Relaxed structures: R-3m B(01-12) on I-42d CuInSe2(101)

3 cells of B(01-12) on 2 of CuInSe2(101), with [2-201] along [11-1]; the film is strained by +4.9% and −3.3% in the plane and +0.1% along its normal. The learned potential PET-MAD placed the film on the substrate, for up to three pairs of terminations. DFT then relaxed up to 6 Å on each side of the interface, with the rest of the substrate held and the rest of the film rigid, and the same atoms of each slab alone.

The interface (B180Cu20In20Se40), relaxed in r2SCAN+rVV10:
260
Lattice="-2.893 6.4874 0 -8.6791 -6.4874 0 0 0 56" pbc="T T F"
Se -7.071 -4.429 6.664
Se -4.178 2.059 6.664
Cu -8.678 -5.808 7.438
Cu -5.785 0.68 7.438
Cu -8.384 -3.112 8.032
Cu -5.491 3.376 8.032
Se -7.375 -0.758 8.211
Se -1.589 -0.758 8.211
In -8.797 1.386 8.856
In -3.01 1.387 8.856
Se -10.034 -3.203 9.67
Se -7.141 3.284 9.67
In -5.808 -1.179 10.26
In -2.915 5.309 10.26
Se -10.117 0.802 11.062
Se -4.331 0.802 11.062
Cu -8.679 -3.834 11.554
Cu -5.786 2.654 11.554
Se -7.407 -1.889 12.201
Se -4.514 4.598 12.201
Cu -8.679 0.055 12.848
Cu -2.893 0.055 12.848
Se -7.233 1.921 13.339
Se -1.446 1.921 13.339
In -5.786 -2.544 14.143
In -2.893 3.944 14.143
Se -9.951 -0.599 14.79
Se -4.165 -0.599 14.79
In -8.679 -5.142 15.438
In -5.786 1.345 15.438
Se -7.233 -3.12 16.242
Se -4.34 3.367 16.242
Cu -8.679 -1.253 16.733
Cu -2.893 -1.253 16.733
Se -7.407 0.691 17.38
Se -1.621 0.691 17.38
Cu -5.786 -3.852 18.027
Cu -2.893 2.635 18.027
Se -10.126 -1.986 18.518
Se -4.34 -1.986 18.518
In -8.679 -6.451 19.322
In -5.786 0.037 19.322
Se -7.058 -4.506 19.969
Se -4.165 1.981 19.969
In -8.679 -2.562 20.617
In -5.786 3.925 20.617
Se -7.233 -0.54 21.42
Se -1.446 -0.54 21.42
Cu -8.679 1.327 21.911
Cu -2.893 1.327 21.911
Se -4.514 -3.216 22.559
Se -1.621 3.271 22.559
Cu -5.786 -1.272 23.206
Cu -2.893 5.216 23.206
Se -10.126 0.595 23.697
Se -4.34 0.595 23.697
In -8.679 -3.87 24.501
In -5.786 2.617 24.501
Se -7.058 -1.926 25.148
Se -4.165 4.561 25.148
In -8.679 0.018 25.796
In -2.893 0.018 25.796
Se -1.39 1.972 26.619
Se -7.307 2.132 26.589
Cu -2.996 3.693 27.04
Cu -5.759 -2.373 27.173
Se -10.355 -0.84 27.601
Se -4.459 -0.44 27.83
Cu -5.401 1.751 27.945
Cu -8.3 -5.216 28.113
Se -7.08 -3.386 28.895
Se -4.273 3.478 29.007
In -9.208 -1.979 29.664
In -2.524 -0.653 29.74
Se -0.887 1.296 30.434
Se -7.353 -0.288 30.544
In -6.098 2.301 30.715
In -6.574 -3.849 31.503
Se -4.292 0.392 31.56
Se -2.435 4.718 31.555
B -8.104 -0.455 32.448
B -1.342 1.583 32.417
B -6.24 3.789 32.45
B -5.074 -2.775 32.803
B -4.294 -1.25 32.833
B -9.839 -0.764 32.821
B -9.227 0.844 32.816
B -3.066 1.43 32.798
B -2.331 3.041 32.766
B -9.352 -3.555 33.455
B -8.627 -1.911 33.461
B -2.622 -1.358 33.461
B -1.912 0.24 33.49
B -7.546 0.855 33.503
B -6.833 2.465 33.501
B -9.085 -5.327 33.889
B -7.152 -0.899 33.897
B -5.244 3.361 33.874
B -5.573 -1.595 34.004
B -10.423 0.432 34.011
B -3.643 2.657 33.959
B -5.246 -3.327 34.503
B -10.01 -1.271 34.498
B -4.027 -0.775 34.505
B -3.266 0.944 34.498
B -8.938 1.342 34.51
B -2.098 3.506 34.469
B -9.553 -4.15 35.132
B -2.82 -1.968 35.141
B -8.322 -1.364 35.141
B -7.677 0.21 35.167
B -1.585 0.799 35.153
B -6.433 2.983 35.156
B -4.61 -2.07 35.514
B -9.45 0.026 35.52
B -2.671 2.228 35.491
B -6.593 -3.805 35.924
B -4.669 0.537 35.935
B -2.737 4.84 35.94
B -8.368 -3.949 36.296
B -7.666 -2.384 36.295
B -0.924 -0.224 36.298
B -6.454 0.385 36.299
B -5.753 1.95 36.294
B -4.51 4.697 36.295
B -7.148 -5.107 36.964
B -5.99 -2.522 36.962
B -5.217 -0.781 36.954
B -10.806 -0.362 36.956
B -4.06 1.807 36.959
B -3.286 3.535 36.957
B -10.442 -2.078 37.419
B -3.691 0.085 37.419
B -8.513 2.247 37.419
B -8.851 -2.793 37.529
B -2.101 -0.631 37.529
B -6.923 1.532 37.529
B -8.493 -4.509 37.99
B -7.342 -1.923 37.986
B -6.565 -0.184 37.99
B -0.592 0.239 37.986
B -5.413 2.402 37.986
B -4.636 4.141 37.99
B -6.791 -4.647 38.662
B -6.098 -3.089 38.661
B -10.919 -0.926 38.661
B -4.863 -0.322 38.662
B -4.169 1.236 38.661
B -2.934 4.003 38.662
B -7.868 -3.227 39.02
B -5.939 1.098 39.02
B -4.011 5.423 39.02
B -7.917 -0.62 39.447
B -1.167 1.542 39.447
B -5.989 3.704 39.447
B -4.862 -2.922 39.803
B -4.176 -1.361 39.797
B -9.684 -0.76 39.803
B -8.998 0.801 39.797
B -2.934 1.403 39.803
B -2.247 2.964 39.797
B -9.221 -3.666 40.473
B -8.438 -1.926 40.477
B -2.471 -1.503 40.473
B -1.687 0.236 40.477
B -7.292 0.659 40.473
B -6.509 2.399 40.477
B -8.862 -5.381 40.933
B -6.933 -1.056 40.933
B -5.004 3.269 40.933
B -5.343 -1.772 41.044
B -10.165 0.391 41.044
B -3.414 2.553 41.044
B -4.985 -3.488 41.505
B -9.807 -1.326 41.505
B -3.833 -0.902 41.5
B -3.056 0.837 41.505
B -8.655 1.261 41.5
B -1.905 3.423 41.5
B -9.339 -4.23 42.175
B -8.104 -1.463 42.176
B -7.411 0.095 42.175
B -1.354 0.699 42.176
B -6.176 2.862 42.176
B -5.482 4.42 42.175
B -4.36 -2.205 42.535
B -9.181 -0.043 42.535
B -2.431 2.119 42.535
B -6.337 -3.924 42.961
B -4.409 0.401 42.961
B -2.48 4.726 42.961
B -8.104 -4.064 43.317
B -7.418 -2.502 43.311
B -0.667 -0.34 43.311
B -6.175 0.262 43.317
B -5.489 1.823 43.311
B -4.247 4.586 43.317
B -5.712 -2.644 43.987
B -4.929 -0.905 43.991
B -10.534 -0.482 43.987
B -9.751 1.258 43.991
B -3.784 1.681 43.987
B -3 3.42 43.991
B -10.175 -2.197 44.448
B -3.424 -0.035 44.448
B -8.246 2.127 44.448
B -8.585 -2.913 44.558
B -1.834 -0.75 44.558
B -6.656 1.412 44.558
B -8.227 -4.629 45.019
B -7.075 -2.043 45.015
B -6.298 -0.304 45.019
B -0.325 0.12 45.015
B -5.146 2.282 45.015
B -4.369 4.021 45.019
B -6.515 -4.776 45.679
B -5.817 -3.21 45.675
B -10.639 -1.048 45.675
B -4.586 -0.452 45.679
B -3.889 1.115 45.675
B -2.658 3.873 45.679
B -7.581 -3.365 46.049
B -5.652 0.96 46.049
B -3.724 5.285 46.049
B -7.653 -0.734 46.459
B -0.902 1.429 46.459
B -5.724 3.591 46.459
B -4.591 -3.036 46.819
B -3.898 -1.486 46.816
B -9.412 -0.874 46.819
B -8.719 0.677 46.816
B -2.662 1.289 46.819
B -1.969 2.839 46.816
B -8.934 -3.774 47.452
B -8.178 -2.068 47.456
B -2.183 -1.611 47.452
B -1.428 0.094 47.456
B -7.005 0.551 47.452
B -6.25 2.257 47.456
B -8.588 -5.502 47.977
B -6.659 -1.177 47.977
B -4.731 3.148 47.977
B -5.122 -1.867 48.053
B -9.944 0.296 48.053
B -3.194 2.458 48.053
B -9.626 -1.501 48.498
B -3.569 -0.904 48.493
B -2.875 0.661 48.498
B -8.391 1.258 48.493
B -7.697 2.824 48.498
B -1.64 3.421 48.493
B -9.252 -4.323 49.044
B -7.979 -1.464 49.049
B -7.323 0.002 49.044
B -1.229 0.698 49.049
B -6.051 2.861 49.049
B -5.394 4.327 49.044
B -4.088 -2.328 49.378
B -8.91 -0.166 49.378
B -2.159 1.997 49.378

The strained slab of R-3m B(01-12) alone (B180), relaxed in r2SCAN+rVV10:
180
Lattice="-2.893 6.4874 0 -8.6791 -6.4874 0 0 0 30.24" pbc="T T F"
B -8.165 -0.533 6.707
B -1.414 1.629 6.707
B -6.236 3.792 6.707
B -4.899 -2.869 7.029
B -4.25 -1.419 7.028
B -9.721 -0.707 7.029
B -9.072 0.744 7.028
B -2.971 1.456 7.029
B -2.321 2.906 7.028
B -9.353 -3.539 7.602
B -8.653 -1.964 7.603
B -2.602 -1.377 7.602
B -1.903 0.198 7.603
B -7.424 0.786 7.602
B -6.724 2.361 7.603
B -9.048 -5.325 8.027
B -7.119 -1 8.027
B -5.191 3.325 8.027
B -5.568 -1.698 8.116
B -10.389 0.464 8.116
B -3.639 2.627 8.116
B -5.216 -3.427 8.637
B -10.038 -1.265 8.637
B -4.045 -0.811 8.637
B -3.287 0.898 8.637
B -8.867 1.351 8.637
B -2.116 3.514 8.637
B -9.569 -4.169 9.281
B -2.819 -2.006 9.281
B -8.328 -1.384 9.281
B -7.641 0.156 9.281
B -1.577 0.779 9.281
B -6.399 2.941 9.281
B -4.592 -2.136 9.641
B -9.414 0.026 9.641
B -2.664 2.189 9.641
B -6.583 -3.836 10.062
B -4.655 0.489 10.062
B -2.726 4.814 10.062
B -8.361 -3.98 10.428
B -7.661 -2.415 10.425
B -0.911 -0.252 10.425
B -6.432 0.344 10.428
B -5.732 1.91 10.425
B -4.503 4.669 10.428
B -7.127 -5.142 11.087
B -5.971 -2.559 11.085
B -5.198 -0.817 11.087
B -10.793 -0.396 11.085
B -4.043 1.766 11.085
B -3.269 3.508 11.087
B -10.424 -2.111 11.548
B -3.674 0.052 11.548
B -8.496 2.214 11.548
B -8.834 -2.826 11.659
B -2.084 -0.664 11.659
B -6.905 1.499 11.659
B -8.476 -4.542 12.12
B -7.325 -1.956 12.115
B -6.548 -0.217 12.12
B -0.574 0.206 12.115
B -5.396 2.369 12.115
B -4.619 4.107 12.12
B -6.774 -4.68 12.791
B -6.081 -3.122 12.79
B -10.902 -0.959 12.79
B -4.846 -0.355 12.791
B -4.152 1.203 12.79
B -2.917 3.97 12.791
B -7.851 -3.26 13.15
B -5.922 1.065 13.15
B -3.994 5.39 13.15
B -7.9 -0.653 13.576
B -1.15 1.509 13.576
B -5.971 3.671 13.576
B -4.845 -2.955 13.932
B -4.159 -1.394 13.926
B -9.667 -0.793 13.932
B -8.98 0.768 13.926
B -2.916 1.369 13.932
B -2.23 2.931 13.926
B -9.204 -3.699 14.602
B -8.42 -1.959 14.607
B -2.453 -1.536 14.602
B -1.67 0.203 14.607
B -7.275 0.626 14.602
B -6.492 2.366 14.607
B -8.845 -5.414 15.063
B -6.916 -1.089 15.063
B -4.987 3.236 15.063
B -5.325 -1.805 15.173
B -10.147 0.358 15.173
B -3.397 2.52 15.173
B -4.968 -3.521 15.635
B -9.789 -1.358 15.635
B -3.816 -0.935 15.63
B -3.039 0.804 15.635
B -8.638 1.228 15.63
B -1.888 3.39 15.63
B -9.322 -4.263 16.305
B -8.087 -1.496 16.306
B -7.394 0.062 16.305
B -1.337 0.666 16.306
B -6.159 2.829 16.306
B -5.465 4.387 16.305
B -4.342 -2.238 16.664
B -9.164 -0.076 16.664
B -2.414 2.086 16.664
B -6.32 -3.957 17.091
B -4.391 0.368 17.091
B -2.463 4.693 17.091
B -8.087 -4.096 17.447
B -7.401 -2.535 17.441
B -0.65 -0.373 17.441
B -6.158 0.229 17.447
B -5.472 1.79 17.441
B -4.229 4.553 17.447
B -5.695 -2.677 18.117
B -4.912 -0.938 18.121
B -10.517 -0.515 18.117
B -9.733 1.225 18.121
B -3.767 1.648 18.117
B -2.983 3.387 18.121
B -10.158 -2.23 18.577
B -3.407 -0.068 18.577
B -8.229 2.094 18.577
B -8.567 -2.946 18.688
B -1.817 -0.783 18.688
B -6.639 1.379 18.688
B -8.21 -4.662 19.149
B -7.058 -2.076 19.144
B -6.281 -0.337 19.149
B -0.308 0.087 19.144
B -5.129 2.249 19.144
B -4.352 3.988 19.149
B -6.498 -4.809 19.809
B -5.8 -3.243 19.805
B -10.622 -1.081 19.805
B -4.569 -0.485 19.809
B -3.872 1.082 19.805
B -2.64 3.84 19.809
B -7.564 -3.398 20.179
B -5.635 0.927 20.179
B -3.707 5.252 20.179
B -7.636 -0.767 20.589
B -0.885 1.396 20.589
B -5.707 3.558 20.589
B -4.573 -3.069 20.948
B -3.88 -1.519 20.946
B -9.395 -0.907 20.948
B -8.702 0.644 20.946
B -2.645 1.256 20.948
B -1.952 2.806 20.946
B -8.916 -3.807 21.582
B -8.161 -2.101 21.586
B -1.411 0.061 21.586
B -6.988 0.518 21.582
B -6.232 2.224 21.586
B -5.059 4.843 21.582
B -8.571 -5.535 22.106
B -6.642 -1.21 22.106
B -4.713 3.115 22.106
B -5.105 -1.9 22.182
B -9.927 0.263 22.182
B -3.176 2.425 22.182
B -9.608 -1.534 22.628
B -3.552 -0.937 22.622
B -2.858 0.628 22.628
B -8.374 1.225 22.622
B -7.68 2.791 22.628
B -1.623 3.388 22.622
B -9.235 -4.356 23.174
B -7.962 -1.497 23.178
B -7.306 -0.031 23.174
B -1.212 0.665 23.178
B -6.033 2.828 23.178
B -5.377 4.294 23.174
B -4.071 -2.361 23.508
B -8.893 -0.199 23.508
B -2.142 1.964 23.508

The interface (B180Cu20In20Se40), relaxed in r2SCAN+rVV10:
260
Lattice="-2.893 6.4874 0 -8.6791 -6.4874 0 0 0 56" pbc="T T F"
Se -7.294 -0.687 6.786
Se -1.508 -0.687 6.786
Se -9.864 -3.128 7.954
Se -6.971 3.359 7.954
In -8.242 1.174 8.162
In -2.456 1.174 8.162
In -5.763 -1.331 8.729
In -2.87 5.156 8.729
Se -10.252 0.78 9.69
Se -4.465 0.78 9.69
Cu -8.823 -3.772 10.011
Cu -5.93 2.715 10.011
Se -7.387 -1.92 10.724
Se -4.494 4.567 10.724
Cu -8.661 0.029 11.353
Cu -2.875 0.029 11.353
Se -7.245 1.921 11.88
Se -1.458 1.921 11.88
In -5.786 -2.544 12.675
In -2.893 3.944 12.675
Se -9.951 -0.599 13.322
Se -4.165 -0.599 13.322
In -8.679 -5.142 13.97
In -5.786 1.345 13.97
Se -7.233 -3.12 14.774
Se -4.34 3.367 14.774
Cu -8.679 -1.253 15.265
Cu -2.893 -1.253 15.265
Se -7.407 0.691 15.912
Se -1.621 0.691 15.912
Cu -5.786 -3.852 16.559
Cu -2.893 2.635 16.559
Se -10.126 -1.986 17.05
Se -4.34 -1.986 17.05
In -8.679 -6.451 17.854
In -5.786 0.037 17.854
Se -7.058 -4.506 18.501
Se -4.165 1.981 18.501
In -8.679 -2.562 19.149
In -5.786 3.925 19.149
Se -7.233 -0.54 19.953
Se -1.446 -0.54 19.953
Cu -8.679 1.327 20.443
Cu -2.893 1.327 20.443
Se -4.514 -3.216 21.091
Se -1.621 3.271 21.091
Cu -5.786 -1.272 21.738
Cu -2.893 5.216 21.738
Se -10.126 0.595 22.229
Se -4.34 0.595 22.229
In -8.679 -3.87 23.033
In -5.786 2.617 23.033
Se -7.058 -1.926 23.68
Se -4.165 4.561 23.68
In -8.679 0.018 24.328
In -2.893 0.018 24.328
Se -7.233 2.041 25.131
Se -1.446 2.041 25.131
Cu -5.786 -2.58 25.622
Cu -2.893 3.907 25.622
Se -10.3 -0.636 26.27
Se -4.514 -0.636 26.27
Cu -5.608 1.426 26.834
Cu -8.668 -5.154 26.964
Se -7.127 -3.331 27.406
Se -4.169 3.139 27.638
In -8.613 -1.325 28.053
In -2.719 -1.256 28.08
Se -7.083 0.681 28.622
Se -1.326 0.705 28.91
In -5.393 -3.664 29.48
Se -10.059 -1.713 30.101
In -2.873 2.573 30.053
Se -4.458 -1.383 30.251
Se -7.491 -4.672 30.612
Cu -6.918 -0.613 30.618
Cu -3.437 6.015 31.046
Se -5.97 1.922 31.429
Cu -8.199 -2.449 31.5
B -4.933 -1.246 32.312
B -3.062 3.089 32.303
B -9.853 0.966 32.41
B -6.71 -1.372 32.585
B -5.923 0.236 32.649
Cu -2.167 0.069 32.67
B -4.767 2.918 32.713
B -4.018 4.555 32.674
B -8.667 -5.797 32.811
B -7.908 -4.167 32.764
B -5.529 -2.595 33.31
B -4.279 0.076 33.345
B -6.245 -4.193 33.411
B -10.336 -0.461 33.388
B -3.567 1.764 33.384
B -2.363 4.432 33.361
B -3.983 -1.672 33.766
B -7.197 -0.162 33.847
B -8.787 0.533 33.754
B -2.072 2.697 33.772
B -9.192 -4.512 33.891
B -5.29 4.125 33.88
B -6.857 -1.873 34.322
B -7.649 -3.616 34.423
B -5.666 0.675 34.365
B -4.926 2.405 34.412
B -3.759 4.973 34.4
B -0.109 0.225 34.464
B -5.18 -2.056 35.014
B -4.466 -0.51 35.029
B -9.966 0.116 35.043
B -9.295 1.673 35.05
B -3.235 2.283 35.055
B -2.542 3.825 35.053
B -8.197 -4.941 35.416
B -6.25 -0.621 35.364
B -4.33 3.69 35.411
B -8.239 -2.331 35.82
B -1.48 -0.168 35.839
B -6.303 2.005 35.83
B -4.504 -3.067 36.179
B -10.015 -2.471 36.195
B -9.308 -0.908 36.189
B -3.264 -0.317 36.188
B -2.565 1.251 36.19
B -8.085 1.851 36.193
B -7.623 -1.048 36.844
B -6.855 0.691 36.846
B -8.787 -3.63 36.857
B -2.035 -1.474 36.855
B -0.883 1.116 36.859
B -5.706 3.282 36.855
B -7.261 -2.763 37.313
B -5.332 1.562 37.313
B -3.403 5.886 37.313
B -5.67 -3.479 37.424
B -10.492 -1.316 37.424
B -3.741 0.846 37.424
B -10.134 -3.032 37.885
B -4.161 -2.609 37.88
B -3.384 -0.87 37.885
B -8.982 -0.446 37.88
B -8.205 1.292 37.885
B -2.232 1.716 37.88
B -8.432 -3.17 38.556
B -7.738 -1.612 38.555
B -1.681 -1.008 38.556
B -0.988 0.551 38.555
B -6.503 1.155 38.556
B -5.81 2.713 38.555
B -9.509 -1.75 38.915
B -2.758 0.412 38.915
B -7.58 2.575 38.915
B -4.736 -1.306 39.341
B -9.558 0.856 39.341
B -2.807 3.019 39.341
B -8.431 -5.77 39.697
B -7.745 -4.209 39.691
B -6.503 -1.446 39.697
B -5.817 0.116 39.691
B -4.574 2.879 39.697
B -3.888 4.441 39.691
B -6.04 -4.351 40.367
B -5.256 -2.612 40.371
B -10.078 -0.449 40.371
B -4.111 -0.027 40.367
B -3.328 1.713 40.371
B -2.183 4.298 40.367
B -3.752 -1.742 40.828
B -8.574 0.421 40.828
B -1.823 2.583 40.828
B -8.912 -4.62 40.938
B -6.983 -0.295 40.938
B -5.055 4.03 40.938
B -8.554 -6.336 41.399
B -7.403 -3.75 41.395
B -6.626 -2.011 41.399
B -5.474 0.575 41.395
B -4.697 2.314 41.399
B -3.545 4.9 41.395
B -4.923 -2.149 42.071
B -4.23 -0.591 42.07
B -9.745 0.014 42.071
B -9.051 1.572 42.07
B -2.995 2.176 42.071
B -2.301 3.734 42.07
B -7.929 -5.054 42.429
B -6 -0.729 42.429
B -4.071 3.596 42.429
B -7.978 -2.447 42.856
B -1.227 -0.285 42.856
B -6.049 1.878 42.856
B -9.745 -2.587 43.212
B -9.058 -1.025 43.206
B -2.994 -0.424 43.212
B -2.308 1.137 43.206
B -7.816 1.738 43.212
B -7.13 3.3 43.206
B -8.498 -3.753 43.886
B -7.353 -1.167 43.882
B -6.57 0.572 43.886
B -0.603 0.995 43.882
B -5.424 3.157 43.882
B -4.641 4.897 43.886
B -6.994 -2.883 44.342
B -5.065 1.442 44.342
B -3.136 5.767 44.342
B -5.403 -3.598 44.453
B -10.225 -1.436 44.453
B -3.475 0.727 44.453
B -9.867 -3.152 44.914
B -3.894 -2.729 44.909
B -3.117 -0.99 44.914
B -8.716 -0.566 44.909
B -7.939 1.173 44.914
B -1.965 1.596 44.909
B -8.155 -3.3 45.574
B -7.458 -1.733 45.57
B -0.708 0.429 45.57
B -6.227 1.025 45.574
B -5.529 2.592 45.57
B -4.298 5.35 45.574
B -9.222 -1.888 45.944
B -2.471 0.274 45.944
B -7.293 2.437 45.944
B -4.472 -1.419 46.354
B -9.293 0.743 46.354
B -2.543 2.905 46.354
B -8.16 -5.884 46.713
B -7.467 -4.334 46.711
B -6.231 -1.559 46.713
B -5.538 -0.009 46.711
B -4.302 2.766 46.713
B -3.61 4.316 46.711
B -3.824 -0.135 47.347
B -8.645 2.028 47.347
B -1.895 4.19 47.347
B -4.997 -2.754 47.351
B -9.819 -0.591 47.351
B -3.069 1.571 47.351
B -8.692 -4.715 47.947
B -3.478 -1.862 47.871
B -6.763 -0.39 47.947
B -8.3 0.3 47.871
B -1.549 2.462 47.871
B -4.834 3.935 47.947
B -7.138 -3.752 48.387
B -6.445 -2.187 48.393
B -11.266 -0.024 48.393
B -5.21 0.573 48.387
B -4.516 2.138 48.393
B -3.281 4.898 48.387
B -4.798 -2.15 48.943
B -4.142 -0.683 48.939
B -9.62 0.013 48.943
B -8.964 1.479 48.939
B -2.869 2.175 48.943
B -2.213 3.642 48.939
B -7.657 -5.176 49.273
B -5.729 -0.851 49.273
B -3.8 3.474 49.273
